Relaxed structures from a DFT study of the coincidence interface of RhAl(110) with O-terminated α-quartz SiO2(0001)

They can include metastable forms and reference structures, such as a clean host or a free molecule. Learned potentials proposed many of the starting structures, and made any amorphous part.

A slab (Al50O72Rh50Si30), relaxed in r2SCAN with the first 18 atoms held:
202
Lattice="0 8.4245 0 -14.8926 0 0 0 0 30.2454" pbc="T T F"
Si -10.457 2.583 23.079
Si -5.493 2.583 23.079
Si -0.529 2.583 23.079
Si -12.94 6.795 23.079
Si -7.975 6.795 23.079
Si -3.011 6.795 23.079
O -11.931 2.348 23.718
O -6.967 2.348 23.718
O -2.003 2.348 23.718
O -14.413 6.56 23.718
O -9.449 6.56 23.718
O -4.485 6.56 23.718
O -14.413 3.079 24.245
O -9.449 3.079 24.245
O -4.485 3.079 24.245
O -11.931 7.292 24.245
O -6.967 7.292 24.245
O -2.003 7.292 24.245
Al -12.728 0.816 4.685
Al -9.754 0.813 4.681
Al -6.771 0.811 4.685
Al -3.793 0.809 4.686
Al -0.82 0.81 4.688
Al -12.734 5.025 4.692
Al -9.748 5.028 4.692
Al -6.773 5.022 4.684
Al -3.796 5.022 4.682
Al -0.815 5.024 4.683
Rh -14.22 2.919 4.829
Rh -11.241 2.926 4.83
Rh -8.263 2.919 4.825
Rh -5.283 2.914 4.824
Rh -2.306 2.915 4.828
Rh -14.219 7.132 4.829
Rh -11.243 7.133 4.832
Rh -8.261 7.132 4.828
Rh -5.282 7.126 4.827
Rh -2.305 7.129 4.828
Al -12.731 2.92 6.824
Al -9.751 2.922 6.819
Al -6.772 2.916 6.813
Al -3.795 2.913 6.815
Al -0.819 2.914 6.815
Al -12.732 7.132 6.823
Al -9.751 7.132 6.82
Al -6.772 7.128 6.818
Al -3.794 7.126 6.816
Al -0.815 7.128 6.82
Rh -14.224 0.813 6.887
Rh -11.241 0.819 6.881
Rh -8.259 0.814 6.884
Rh -5.28 0.81 6.891
Rh -2.309 0.804 6.899
Rh -14.22 5.025 6.887
Rh -11.24 5.028 6.895
Rh -8.26 5.027 6.889
Rh -5.284 5.016 6.884
Rh -2.304 5.024 6.883
Rh -14.235 2.926 8.935
Rh -11.239 2.911 8.941
Rh -8.256 2.934 8.928
Rh -5.282 2.92 8.938
Rh -2.31 2.914 8.926
Rh -14.224 7.121 8.936
Rh -11.239 7.149 8.939
Rh -8.26 7.122 8.939
Rh -5.278 7.111 8.922
Rh -2.307 7.114 8.949
Al -12.744 0.81 8.962
Al -9.739 0.816 8.962
Al -6.761 0.807 8.966
Al -3.795 0.802 9.003
Al -0.83 0.805 8.978
Al -12.718 5.028 8.975
Al -9.753 5.027 8.977
Al -6.77 5.021 8.998
Al -3.793 5.013 8.964
Al -0.83 5.016 8.979
Rh -14.224 0.795 11.009
Rh -11.242 0.827 11.027
Rh -8.263 0.832 10.993
Rh -5.302 0.78 11.016
Al -12.772 2.922 11.014
Al -9.711 2.924 11.044
Al -6.755 2.914 11.033
Al -3.805 2.869 11.032
Rh -14.223 5.042 11.035
Rh -11.242 5.017 11.04
Al -9.738 7.125 11.047
Al -6.758 7.127 11.021
Al -3.776 7.15 11.041
Rh -2.272 0.823 11.064
Al -0.858 2.895 11.071
Rh -8.271 5.01 11.097
Rh -5.257 5.043 11.06
Rh -2.325 4.968 11.054
Al -12.725 7.135 11.056
Al -0.848 7.123 11.059
Rh -14.288 2.833 12.964
Rh -8.181 2.777 13.015
Rh -11.211 2.928 12.978
Rh -5.281 2.866 12.967
Rh -2.374 6.99 13.011
Rh -14.248 7.113 12.999
Rh -11.213 7.103 13.004
Rh -8.184 7.221 12.977
Rh -5.232 7.166 12.979
Al -9.726 0.798 13.132
Rh -2.443 2.871 13.062
Al -12.769 0.799 13.154
Al -0.828 4.968 13.159
Al -12.789 5.061 13.201
Al -6.671 5.098 13.159
Al -1.135 0.786 13.642
Al -9.407 5.033 13.668
Al -3.917 5.002 13.717
Al -6.65 0.821 13.897
O -5.089 0.2 14.551
O -2.625 1.123 14.631
O -7.694 4.402 14.601
O -12.376 4.158 14.726
O -5.47 5.39 14.714
O -0.085 8.315 14.781
O -2.922 4.065 14.877
O -0.711 5.365 14.866
O -9.999 0.528 15.002
O -12.793 1.158 15.109
Al -11.19 1.865 15.107
O -10.162 5.435 15.23
O -7.553 1.344 15.341
Si -3.802 0.438 15.556
Si -1.648 4.487 15.845
Si -6.498 4.586 15.764
Si -13.908 0.238 15.936
Si -11.344 4.611 15.906
Si -8.703 0.497 16.06
O -5.617 3.341 16.22
O -3.123 7.513 16.157
O -0.749 3.24 16.349
O -10.715 3.074 16.382
O -13.031 7.411 16.411
O -8.127 7.466 16.355
O -4.447 1.196 16.832
O -14.617 0.999 17.139
O -7.147 5.251 17.054
O -2.279 5.252 17.101
O -12.088 5.165 17.196
O -9.475 1.06 17.364
Si -5.231 2.435 17.537
Si -2.851 6.694 17.567
Si -0.361 2.396 17.691
Si -7.813 6.587 17.702
Si -12.757 6.547 17.77
Si -10.194 2.396 17.908
O -6.638 2.192 18.303
O -4.262 6.534 18.307
O -9.21 6.357 18.441
O -1.714 2.178 18.501
O -14.085 3.097 18.546
O -4.185 3.113 18.543
O -14.176 6.353 18.465
O -1.726 7.355 18.51
O -11.599 2.193 18.593
O -9.074 3.261 18.613
O -6.731 7.294 18.641
O -11.659 7.278 18.673
Si -7.669 2.85 19.404
Si -5.314 7.079 19.429
Si -0.41 7.052 19.434
Si -2.857 2.843 19.459
Si -12.799 2.861 19.515
Si -10.272 7.028 19.496
O -14.778 0.041 19.988
O -9.769 0.035 20.005
O -4.848 0.085 19.979
O -12.306 4.295 20.025
O -7.158 4.257 19.956
O -2.39 4.27 20.011
O -7.965 1.779 20.547
O -5.435 6.022 20.621
O -0.645 6.035 20.636
O -13.045 1.821 20.686
O -3.091 1.82 20.658
O -10.47 6.001 20.695
Si -13.944 0.606 21.283
Si -8.891 0.639 21.258
Si -3.995 0.627 21.275
Si -11.422 4.84 21.303
Si -1.522 4.832 21.28
Si -6.374 4.866 21.268
O -10.502 3.645 21.82
O -5.481 3.676 21.849
O -0.571 3.657 21.821
O -12.99 7.862 21.821
O -7.979 7.89 21.839
O -3.066 7.865 21.82
O -9.88 1.242 22.35
O -7.414 5.451 22.326
O -4.987 1.199 22.384
O -0.036 1.188 22.391
O -12.41 5.413 22.406
O -2.49 5.408 22.406

A slab (Al42O72Rh42Si30), relaxed in r2SCAN with the first 18 atoms held:
186
Lattice="0 8.4245 0 -14.8926 0 0 0 0 30.2454" pbc="T T F"
Si -10.457 2.583 23.079
Si -5.493 2.583 23.079
Si -0.529 2.583 23.079
Si -12.94 6.795 23.079
Si -7.975 6.795 23.079
Si -3.011 6.795 23.079
O -11.931 2.348 23.718
O -6.967 2.348 23.718
O -2.003 2.348 23.718
O -14.413 6.56 23.718
O -9.449 6.56 23.718
O -4.485 6.56 23.718
O -14.413 3.079 24.245
O -9.449 3.079 24.245
O -4.485 3.079 24.245
O -11.931 7.292 24.245
O -6.967 7.292 24.245
O -2.003 7.292 24.245
Al -13.284 2.903 6.337
Al -1.416 2.907 6.341
Al -13.285 7.122 6.339
Al -1.422 7.118 6.33
Al -10.302 2.902 6.369
Al -7.353 2.904 6.404
Al -4.406 2.905 6.378
Al -10.299 7.119 6.377
Al -7.352 7.121 6.374
Al -4.405 7.123 6.369
Rh -14.796 0.8 6.455
Rh -11.791 0.796 6.495
Rh -2.912 0.801 6.492
Rh -14.802 5.008 6.461
Rh -11.8 5.018 6.488
Rh -8.83 5.011 6.528
Rh -5.872 5.012 6.529
Rh -2.905 5.015 6.49
Rh -8.828 0.796 6.554
Rh -5.88 0.81 6.55
Al -13.298 0.805 8.481
Al -1.395 0.803 8.476
Rh -14.795 2.902 8.487
Rh -11.808 2.898 8.513
Rh -2.897 2.906 8.513
Al -13.313 5.005 8.473
Al -10.332 5.006 8.519
Al -4.38 5.008 8.537
Al -1.4 5.01 8.492
Rh -14.802 7.123 8.462
Rh -11.807 7.125 8.532
Rh -2.894 7.119 8.514
Al -10.312 0.799 8.566
Al -7.355 0.803 8.597
Al -4.395 0.802 8.551
Rh -8.838 2.906 8.58
Rh -5.871 2.915 8.606
Al -7.336 5.005 8.551
Rh -8.824 7.108 8.579
Rh -5.88 7.111 8.56
Rh -14.786 5.01 10.546
Al -13.357 7.12 10.515
Al -1.358 7.123 10.549
Rh -14.788 0.806 10.56
Rh -11.839 0.814 10.605
Rh -2.865 0.803 10.57
Al -13.303 2.914 10.585
Al -1.396 2.903 10.551
Rh -11.827 4.996 10.558
Rh -8.831 4.994 10.613
Rh -2.889 5.022 10.576
Al -10.301 7.128 10.622
Al -4.406 7.118 10.585
Rh -8.858 0.792 10.688
Rh -5.854 0.796 10.655
Al -10.343 2.883 10.666
Al -7.378 2.873 10.708
Al -4.344 2.905 10.657
Rh -5.87 5.009 10.686
Al -7.345 7.149 10.702
Rh -14.84 2.986 12.514
Rh -14.779 7.027 12.543
Rh -11.927 7.078 12.49
Rh -2.849 7.062 12.507
Rh -11.888 2.823 12.617
Rh -2.818 3.068 12.617
Al -10.371 4.985 12.649
Rh -5.788 2.795 12.666
Rh -8.909 2.879 12.683
Rh -8.847 7.099 12.67
Rh -5.787 7.145 12.657
Rh -1.352 0.815 12.829
Al -7.34 5.045 12.786
Al -10.407 0.736 12.912
Al -13.455 0.776 12.94
Al -4.061 0.838 12.915
Al -4.388 5.098 13.016
Al -1.354 5.057 13.013
Al -13.266 4.994 13.077
Al -6.881 0.612 13.762
O -7.303 4.456 14.52
O -12.604 4.173 14.566
O -13.203 0.701 14.747
Rh -9.186 5.244 14.685
Al -1.865 7.251 14.742
O -10.359 0.251 14.802
O -4.021 1.192 14.782
O -8.023 1.334 14.879
Al -4.227 3.024 14.861
O -4.817 4.942 14.887
O -1.43 5.455 14.853
Al -11.821 7.609 14.9
O -5.853 7.882 14.939
O -10.959 6.065 15.415
O -2.685 3.248 15.563
Si -6.212 4.643 15.715
O -0.588 7.941 15.662
Si -4.613 0.051 15.783
Si -9.064 0.524 15.809
Si -11.735 4.663 15.842
Si -14.128 0.243 16.019
Si -1.717 4.391 16.079
O -3.279 7.486 16.142
O -5.59 3.159 16.253
O -10.597 3.618 16.349
O -8.347 7.591 16.334
O -12.915 7.561 16.46
O -0.351 3.722 16.585
O -6.949 5.446 16.891
O -5.04 0.796 17.142
O -14.377 1.324 17.15
O -9.688 1.284 17.066
O -12.649 5.065 17.111
O -2.398 5.282 17.235
Si -7.831 6.681 17.593
Si -5.444 2.264 17.71
Si -10.354 2.635 17.658
Si -2.966 6.707 17.68
Si -0.248 2.613 17.779
Si -12.87 6.508 17.799
O -11.77 2.341 18.341
O -6.894 2.302 18.332
O -1.737 2.302 18.308
O -4.418 6.584 18.299
O -9.172 6.266 18.371
O -14.334 6.613 18.384
O -4.265 2.918 18.552
O -6.83 7.401 18.61
O -1.893 7.474 18.581
O -9.292 3.267 18.673
O -11.652 7.039 18.665
O -14.216 3.186 18.934
Si -2.859 2.782 19.403
Si -12.752 2.877 19.545
Si -7.922 2.901 19.471
Si -10.222 6.929 19.456
Si -5.458 7.129 19.452
Si -0.534 7.164 19.472
O -9.777 8.395 19.932
O -14.867 0.121 20.048
O -4.937 0.102 20.021
O -2.479 4.212 20.015
O -7.332 4.28 20.01
O -12.21 4.292 20.057
O -12.872 1.728 20.648
O -2.999 1.691 20.552
O -8.081 1.79 20.593
O -5.56 6.017 20.583
O -0.731 6.019 20.555
O -10.36 5.973 20.716
Si -8.978 0.595 21.243
Si -13.89 0.624 21.279
Si -3.978 0.609 21.263
Si -11.347 4.848 21.335
Si -6.452 4.841 21.276
Si -1.572 4.807 21.257
O -10.431 3.648 21.838
O -5.523 3.657 21.814
O -0.602 3.656 21.808
O -13.008 7.812 21.781
O -3.07 7.827 21.787
O -8.021 7.871 21.818
O -9.97 1.197 22.336
O -14.836 1.229 22.401
O -4.917 1.229 22.381
O -12.354 5.423 22.419
O -7.425 5.429 22.385
O -2.513 5.402 22.392

A slab (Al38O72Rh38Si30), relaxed in r2SCAN with the first 18 atoms held:
178
Lattice="0 8.4245 0 -14.8926 0 0 0 0 30.2454" pbc="T T F"
Si -10.457 2.583 23.079
Si -5.493 2.583 23.079
Si -0.529 2.583 23.079
Si -12.94 6.795 23.079
Si -7.975 6.795 23.079
Si -3.011 6.795 23.079
O -11.931 2.348 23.718
O -6.967 2.348 23.718
O -2.003 2.348 23.718
O -14.413 6.56 23.718
O -9.449 6.56 23.718
O -4.485 6.56 23.718
O -14.413 3.079 24.245
O -9.449 3.079 24.245
O -4.485 3.079 24.245
O -11.931 7.292 24.245
O -6.967 7.292 24.245
O -2.003 7.292 24.245
Al -12.648 2.599 7.225
Al -9.66 2.601 7.2
Al -6.699 2.605 7.174
Al -3.687 2.593 7.164
Al -0.706 2.597 7.197
Al -12.644 6.822 7.182
Al -9.666 6.827 7.178
Al -6.68 6.818 7.184
Al -3.698 6.816 7.187
Al -0.715 6.812 7.206
Rh -8.172 0.499 7.33
Rh -5.195 0.479 7.316
Rh -2.199 0.485 7.338
Rh -14.12 4.71 7.337
Rh -11.15 4.699 7.319
Rh -8.177 4.72 7.306
Rh -5.191 4.729 7.288
Rh -2.206 4.701 7.309
Rh -14.129 0.495 7.362
Rh -11.156 0.522 7.353
Al -6.686 0.5 9.333
Al -3.705 0.486 9.326
Rh -5.189 2.619 9.293
Al -12.614 4.709 9.331
Al -9.659 4.711 9.31
Al -6.674 4.709 9.317
Al -3.706 4.703 9.293
Al -0.741 4.701 9.324
Rh -11.15 6.823 9.338
Al -12.654 0.5 9.374
Al -9.642 0.505 9.357
Al -0.723 0.491 9.388
Rh -14.13 2.609 9.399
Rh -11.138 2.606 9.419
Rh -8.176 2.622 9.357
Rh -2.205 2.588 9.352
Rh -14.122 6.805 9.385
Rh -8.162 6.807 9.364
Rh -5.187 6.788 9.382
Rh -2.229 6.805 9.376
Rh -5.211 0.49 11.347
Rh -11.162 0.478 11.449
Rh -8.137 0.546 11.422
Al -6.657 2.606 11.394
Al -3.708 2.568 11.38
Rh -14.116 4.699 11.393
Rh -11.119 4.717 11.448
Rh -8.19 4.676 11.422
Rh -2.245 4.666 11.396
Al -0.763 6.81 11.414
Al -9.642 6.851 11.389
Rh -14.137 0.502 11.457
Rh -2.23 0.491 11.465
Al -0.73 2.545 11.521
Al -12.596 2.582 11.497
Rh -5.164 4.696 11.453
Al -6.647 6.839 11.464
Al -3.757 6.844 11.536
Al -12.628 6.861 11.482
Al -9.715 2.568 11.567
Rh -5.147 2.507 13.334
Rh -8.179 6.885 13.327
Rh -8.095 2.582 13.375
Rh -2.378 2.677 13.431
Al -0.682 4.587 13.36
Al -6.672 4.843 13.381
Al -12.654 4.885 13.372
Rh -2.227 6.681 13.401
Rh -14.226 6.822 13.376
Rh -11.002 6.783 13.434
Rh -13.998 2.622 13.467
Al -6.624 0.372 13.77
Al -1.261 0.546 13.826
Al -11.483 0.834 13.813
Al -9.361 4.692 13.766
Al -4.006 4.903 13.831
O -5.043 0.474 14.542
O -10.254 0.008 14.779
O -5.552 5.317 14.817
O -14.851 8.28 14.785
O -7.845 1.102 14.926
O -12.778 1.324 14.888
O -12.746 4.113 14.932
O -7.768 4.259 14.865
O -0.947 5.445 14.9
O -2.537 1.131 14.977
O -3.038 3.987 15.044
O -10.484 5.316 14.988
Si -3.859 0.45 15.673
Si -8.995 0.298 15.78
Si -13.736 0.402 15.848
Si -6.515 4.534 15.946
Si -11.534 4.473 15.95
Si -1.768 4.509 15.963
O -8.194 7.388 16.243
O -3.274 7.427 16.153
O -10.62 3.226 16.384
O -5.666 3.256 16.353
O -0.727 3.374 16.402
O -12.846 7.616 16.401
O -14.54 1.133 17.014
O -4.499 1.089 17.009
O -9.59 1.003 17.087
O -12.119 5.271 17.199
O -7.112 5.294 17.195
O -2.38 5.259 17.219
Si -2.954 6.717 17.624
Si -10.239 2.355 17.717
Si -5.247 2.368 17.678
Si -0.317 2.452 17.69
Si -12.757 6.665 17.735
Si -7.867 6.654 17.688
O -14.244 6.5 18.308
O -6.631 2.122 18.444
O -9.274 6.417 18.4
O -4.36 6.563 18.355
O -11.617 2.149 18.497
O -1.683 2.178 18.474
O -1.809 7.418 18.512
O -14.073 3.131 18.587
O -9.092 3.061 18.579
O -4.161 3.1 18.59
O -6.814 7.421 18.619
O -11.728 7.31 18.771
Si -5.428 7.131 19.45
Si -0.443 7.104 19.377
Si -12.738 2.835 19.48
Si -7.739 2.794 19.453
Si -2.813 2.819 19.47
Si -10.304 7.054 19.511
O -14.798 0.07 19.971
O -9.77 0.055 20.007
O -4.904 0.108 20.017
O -7.273 4.232 19.981
O -2.361 4.245 20.025
O -12.24 4.263 20.012
O -0.626 6.032 20.548
O -3.048 1.775 20.649
O -5.576 6.041 20.604
O -13.003 1.799 20.66
O -7.976 1.786 20.661
O -10.439 6.007 20.704
Si -13.936 0.615 21.261
Si -8.919 0.628 21.288
Si -3.993 0.623 21.28
Si -11.397 4.839 21.295
Si -6.451 4.84 21.265
Si -1.483 4.848 21.264
O -10.476 3.649 21.833
O -5.513 3.673 21.836
O -0.543 3.682 21.837
O -3.076 7.849 21.811
O -13.01 7.857 21.817
O -7.994 7.87 21.835
O -9.915 1.209 22.386
O -4.958 1.207 22.403
O -0.026 1.205 22.37
O -12.398 5.421 22.389
O -7.448 5.422 22.367
O -2.453 5.431 22.388

A slab (Al39O72Rh39Si30), relaxed in r2SCAN with the first 18 atoms held:
180
Lattice="0 8.4245 0 -14.8926 0 0 0 0 30.2454" pbc="T T F"
Si -10.457 2.583 23.079
Si -5.493 2.583 23.079
Si -0.529 2.583 23.079
Si -12.94 6.795 23.079
Si -7.975 6.795 23.079
Si -3.011 6.795 23.079
O -11.931 2.348 23.718
O -6.967 2.348 23.718
O -2.003 2.348 23.718
O -14.413 6.56 23.718
O -9.449 6.56 23.718
O -4.485 6.56 23.718
O -14.413 3.079 24.245
O -9.449 3.079 24.245
O -4.485 3.079 24.245
O -11.931 7.292 24.245
O -6.967 7.292 24.245
O -2.003 7.292 24.245
Al -9.071 2.745 7.023
Al -6.115 2.742 7.001
Al -3.118 2.743 6.993
Al -12.041 2.752 7.019
Al -0.105 2.753 7.004
Al -12.031 6.968 6.981
Al -9.083 6.961 6.983
Al -6.098 6.955 6.984
Al -3.121 6.96 6.981
Al -0.115 6.967 6.989
Rh -4.62 0.638 7.146
Rh -1.617 0.645 7.125
Rh -10.557 4.838 7.148
Rh -4.611 4.845 7.127
Rh -13.517 4.869 7.146
Rh -7.593 4.856 7.134
Rh -1.613 4.855 7.12
Rh -7.589 0.632 7.161
Rh -13.516 0.651 7.16
Rh -10.555 0.662 7.172
Al -3.128 0.637 9.129
Al -0.111 0.652 9.138
Al -9.077 4.847 9.141
Al -6.109 4.839 9.141
Al -3.11 4.851 9.107
Al -0.119 4.859 9.126
Al -9.065 0.647 9.197
Al -6.113 0.635 9.171
Al -12.032 0.653 9.178
Rh -7.59 2.742 9.184
Rh -4.619 2.744 9.18
Rh -1.615 2.747 9.159
Rh -13.517 2.772 9.204
Rh -10.557 2.76 9.245
Al -12.026 4.86 9.172
Rh -7.588 6.945 9.183
Rh -4.609 6.942 9.171
Rh -13.515 6.965 9.196
Rh -10.554 6.959 9.163
Rh -1.623 6.968 9.152
Rh -4.603 0.612 11.249
Rh -1.619 0.649 11.189
Al -3.133 2.735 11.211
Rh -7.625 4.768 11.232
Rh -4.595 4.84 11.235
Rh -1.613 4.857 11.197
Al -6.118 6.946 11.231
Al -9.052 7 11.218
Al -0.129 6.966 11.207
Rh -13.533 0.691 11.266
Rh -10.602 0.651 11.289
Rh -7.554 0.678 11.291
Al -9.124 2.702 11.35
Al -6.099 2.699 11.305
Al -0.113 2.767 11.272
Rh -13.512 4.84 11.282
Rh -10.53 4.865 11.32
Al -12.045 6.988 11.269
Al -3.123 6.954 11.256
Al -11.992 2.754 11.364
Rh -1.684 2.757 13.174
Al -6.126 4.749 13.193
Rh -7.621 6.841 13.15
Rh -13.595 7.003 13.204
Rh -10.463 7.034 13.193
Rh -1.591 6.982 13.185
Al -3.033 0.539 13.3
Al -0.217 0.818 13.287
Rh -7.667 2.728 13.292
Rh -4.555 2.697 13.256
Rh -13.449 2.757 13.337
Al -3.138 4.96 13.327
Al -11.983 5.076 13.323
Rh -4.704 6.926 13.259
Al -0.094 4.826 13.351
Al -11.533 0.812 13.667
Al -9.05 4.873 13.724
Al -6.486 0.566 13.761
O -10.193 0.174 14.655
O -10.53 5.272 14.724
O -14.589 8.313 14.69
O -7.784 1.2 14.842
O -3.537 1.354 14.804
O -2.711 4.11 14.823
O -12.722 4.267 14.763
O -5.786 5.282 14.835
O -12.627 1.453 14.925
O -0.614 5.564 14.886
O -5.413 8.139 14.907
O -8.039 4.041 14.971
Si -8.95 0.419 15.694
Si -4.246 0.339 15.879
Si -13.623 0.51 15.852
Si -11.531 4.543 15.869
Si -6.727 4.479 15.897
Si -1.563 4.654 15.864
O -8.224 7.488 16.207
O -3.136 7.697 16.342
O -10.642 3.332 16.374
O -5.82 3.257 16.395
O -0.609 3.482 16.397
O -12.718 7.781 16.481
O -9.567 1.129 16.996
O -14.545 1.198 16.954
O -7.307 5.281 17.142
O -12.123 5.38 17.076
O -2.29 5.379 17.081
O -4.921 0.992 17.158
Si -7.912 6.701 17.629
Si -10.29 2.41 17.681
Si -5.427 2.416 17.739
Si -0.324 2.503 17.663
Si -12.748 6.734 17.732
Si -2.9 6.756 17.668
O -14.25 6.537 18.255
O -4.334 6.523 18.339
O -11.697 2.135 18.401
O -1.731 2.213 18.373
O -9.322 6.513 18.36
O -6.774 2.218 18.559
O -14.122 3.128 18.649
O -4.219 3.083 18.554
O -6.806 7.384 18.57
O -9.243 3.107 18.665
O -1.812 7.394 18.654
O -11.775 7.275 18.868
Si -2.851 2.82 19.41
Si -5.428 7.098 19.411
Si -0.4 7.086 19.408
Si -12.744 2.828 19.466
Si -7.888 2.871 19.541
Si -10.312 7.066 19.534
O -14.75 0.054 19.992
O -9.805 0.074 20.039
O -4.92 0.067 20.016
O -2.369 4.235 19.989
O -12.201 4.251 19.977
O -7.409 4.305 20.053
O -0.55 5.975 20.548
O -3.061 1.757 20.581
O -5.584 6.013 20.574
O -12.961 1.803 20.666
O -10.39 5.986 20.707
O -8.074 1.852 20.751
Si -1.486 4.832 21.237
Si -13.9 0.626 21.273
Si -8.957 0.629 21.326
Si -3.998 0.616 21.254
Si -11.381 4.834 21.278
Si -6.469 4.848 21.275
O -10.474 3.634 21.826
O -5.538 3.662 21.821
O -0.565 3.66 21.827
O -12.976 7.873 21.838
O -8.007 7.87 21.834
O -3.074 7.864 21.822
O -9.954 1.17 22.446
O -4.949 1.22 22.384
O -0.001 1.21 22.378
O -12.392 5.429 22.361
O -7.413 5.425 22.422
O -2.451 5.446 22.352

A slab (Al40O72Rh40Si30), relaxed in r2SCAN with the first 18 atoms held:
182
Lattice="0 8.4245 0 -14.8926 0 0 0 0 30.2454" pbc="T T F"
Si -10.457 2.583 23.079
Si -5.493 2.583 23.079
Si -0.529 2.583 23.079
Si -12.94 6.795 23.079
Si -7.975 6.795 23.079
Si -3.011 6.795 23.079
O -11.931 2.348 23.718
O -6.967 2.348 23.718
O -2.003 2.348 23.718
O -14.413 6.56 23.718
O -9.449 6.56 23.718
O -4.485 6.56 23.718
O -14.413 3.079 24.245
O -9.449 3.079 24.245
O -4.485 3.079 24.245
O -11.931 7.292 24.245
O -6.967 7.292 24.245
O -2.003 7.292 24.245
Al -13.752 3.017 6.819
Al -10.766 3.016 6.83
Al -1.87 3.017 6.828
Al -13.764 7.227 6.82
Al -10.756 7.227 6.838
Al -1.86 7.232 6.831
Al -7.794 3.016 6.86
Al -4.838 3.02 6.853
Al -7.794 7.23 6.856
Al -4.845 7.23 6.853
Rh -12.263 0.906 6.975
Rh -9.285 0.913 7.002
Rh -6.318 0.918 7.018
Rh -3.349 0.91 6.997
Rh -0.36 0.917 6.966
Rh -12.264 5.128 6.966
Rh -9.277 5.123 6.999
Rh -6.313 5.123 7.026
Rh -3.348 5.134 6.996
Rh -0.368 5.119 6.971
Al -13.755 0.903 8.998
Al -10.778 0.902 9.003
Al -7.817 0.9 9.028
Al -4.82 0.908 9.026
Al -1.851 0.904 8.977
Rh -12.262 3.003 8.986
Rh -9.293 3.019 9.036
Rh -3.347 3.03 9.014
Rh -0.361 3.008 8.997
Al -13.76 5.115 8.965
Al -10.785 5.114 8.993
Al -7.793 5.119 9.033
Al -4.828 5.116 9.029
Al -1.847 5.119 9.014
Rh -12.266 7.232 9
Rh -9.284 7.219 9.032
Rh -3.344 7.214 9.04
Rh -0.36 7.228 8.979
Rh -6.315 3.003 9.071
Rh -6.317 7.236 9.051
Al -13.769 3.007 11.029
Rh -12.275 5.086 11.036
Al -13.742 7.224 11.043
Rh -12.252 0.934 11.126
Rh -9.298 0.878 11.1
Rh -6.324 0.867 11.135
Rh -3.326 0.942 11.075
Rh -0.373 0.856 11.064
Al -10.782 2.997 11.113
Al -7.828 3 11.119
Al -1.839 3.008 11.053
Rh -9.292 5.138 11.102
Rh -6.318 5.135 11.126
Rh -0.337 5.156 11.071
Al -10.807 7.222 11.084
Al -4.818 7.205 11.125
Al -1.856 7.214 11.073
Al -4.823 3.03 11.157
Rh -3.346 5.068 11.152
Al -7.792 7.218 11.187
Rh -12.351 3.042 13.048
Rh -0.356 2.965 12.953
Rh -12.351 7.077 13.007
Rh -3.289 7.231 13.03
Rh -0.314 7.185 13.028
Al -4.825 1.04 13.119
Rh -9.348 2.928 13.064
Rh -3.222 2.909 13.129
Rh -6.359 2.993 13.081
Rh -9.393 7.207 13.095
Al -13.806 0.915 13.207
Al -10.786 5.066 13.226
Al -7.882 5.219 13.217
Al -1.76 5.179 13.215
Rh -6.203 7.142 13.207
Al -7.766 0.847 13.296
Al -11.099 0.941 13.7
Al -4.413 5.068 13.745
Al -1.652 0.871 13.751
Al -13.85 5.071 13.791
O -4.86 0.083 14.602
O -7.49 4.248 14.648
O -0.138 0.229 14.676
O -2.796 4.491 14.697
O -12.723 1.028 14.767
O -0.535 5.408 14.767
O -10.133 8.384 14.809
O -12.871 4.123 14.949
O -10.648 5.43 14.94
O -7.985 1.33 14.974
O -2.749 1.447 15.034
O -5.463 5.712 15.006
Si -13.826 0.371 15.834
Si -3.841 0.5 15.821
Si -1.566 4.637 15.839
Si -6.451 4.693 15.838
Si -8.952 0.396 15.879
Si -11.58 4.528 15.902
O -10.696 3.257 16.345
O -0.731 3.359 16.305
O -5.518 3.477 16.33
O -13.15 7.449 16.347
O -8.082 7.562 16.36
O -3.007 7.662 16.367
O -4.691 1.145 17.007
O -14.491 1.18 17.026
O -9.697 1.041 17.142
O -7.257 5.27 17.087
O -2.185 5.369 17.097
O -12.201 5.224 17.206
Si -5.31 2.51 17.635
Si -10.331 2.422 17.703
Si -0.354 2.486 17.653
Si -12.83 6.612 17.738
Si -7.86 6.653 17.691
Si -2.853 6.731 17.699
O -6.732 2.284 18.333
O -4.297 6.483 18.334
O -1.749 2.197 18.381
O -14.255 6.425 18.436
O -9.283 6.443 18.391
O -11.725 2.202 18.461
O -9.217 3.133 18.611
O -4.206 3.126 18.621
O -14.175 3.176 18.616
O -11.744 7.345 18.656
O -6.769 7.307 18.666
O -1.802 7.358 18.723
Si -2.833 2.833 19.445
Si -7.824 2.858 19.416
Si -5.364 7.06 19.445
Si -12.811 2.873 19.475
Si -10.344 7.073 19.46
Si -0.407 7.073 19.513
O -4.85 0.049 20.002
O -14.767 0.07 20.018
O -9.83 0.061 20.009
O -12.304 4.29 20.019
O -7.331 4.267 20.002
O -2.319 4.252 19.993
O -7.995 1.774 20.579
O -3.033 1.777 20.623
O -5.501 5.983 20.616
O -13.025 1.841 20.672
O -10.51 6.025 20.653
O -0.573 6.029 20.704
Si -13.908 0.635 21.293
Si -8.929 0.63 21.254
Si -3.974 0.619 21.265
Si -11.423 4.845 21.283
Si -6.451 4.835 21.262
Si -1.496 4.832 21.289
O -10.497 3.662 21.833
O -5.532 3.652 21.827
O -0.56 3.652 21.832
O -12.971 7.877 21.834
O -8.013 7.872 21.828
O -3.048 7.862 21.825
O -9.896 1.228 22.375
O -4.945 1.214 22.382
O -0.005 1.194 22.412
O -12.406 5.419 22.401
O -7.424 5.433 22.377
O -2.496 5.406 22.392
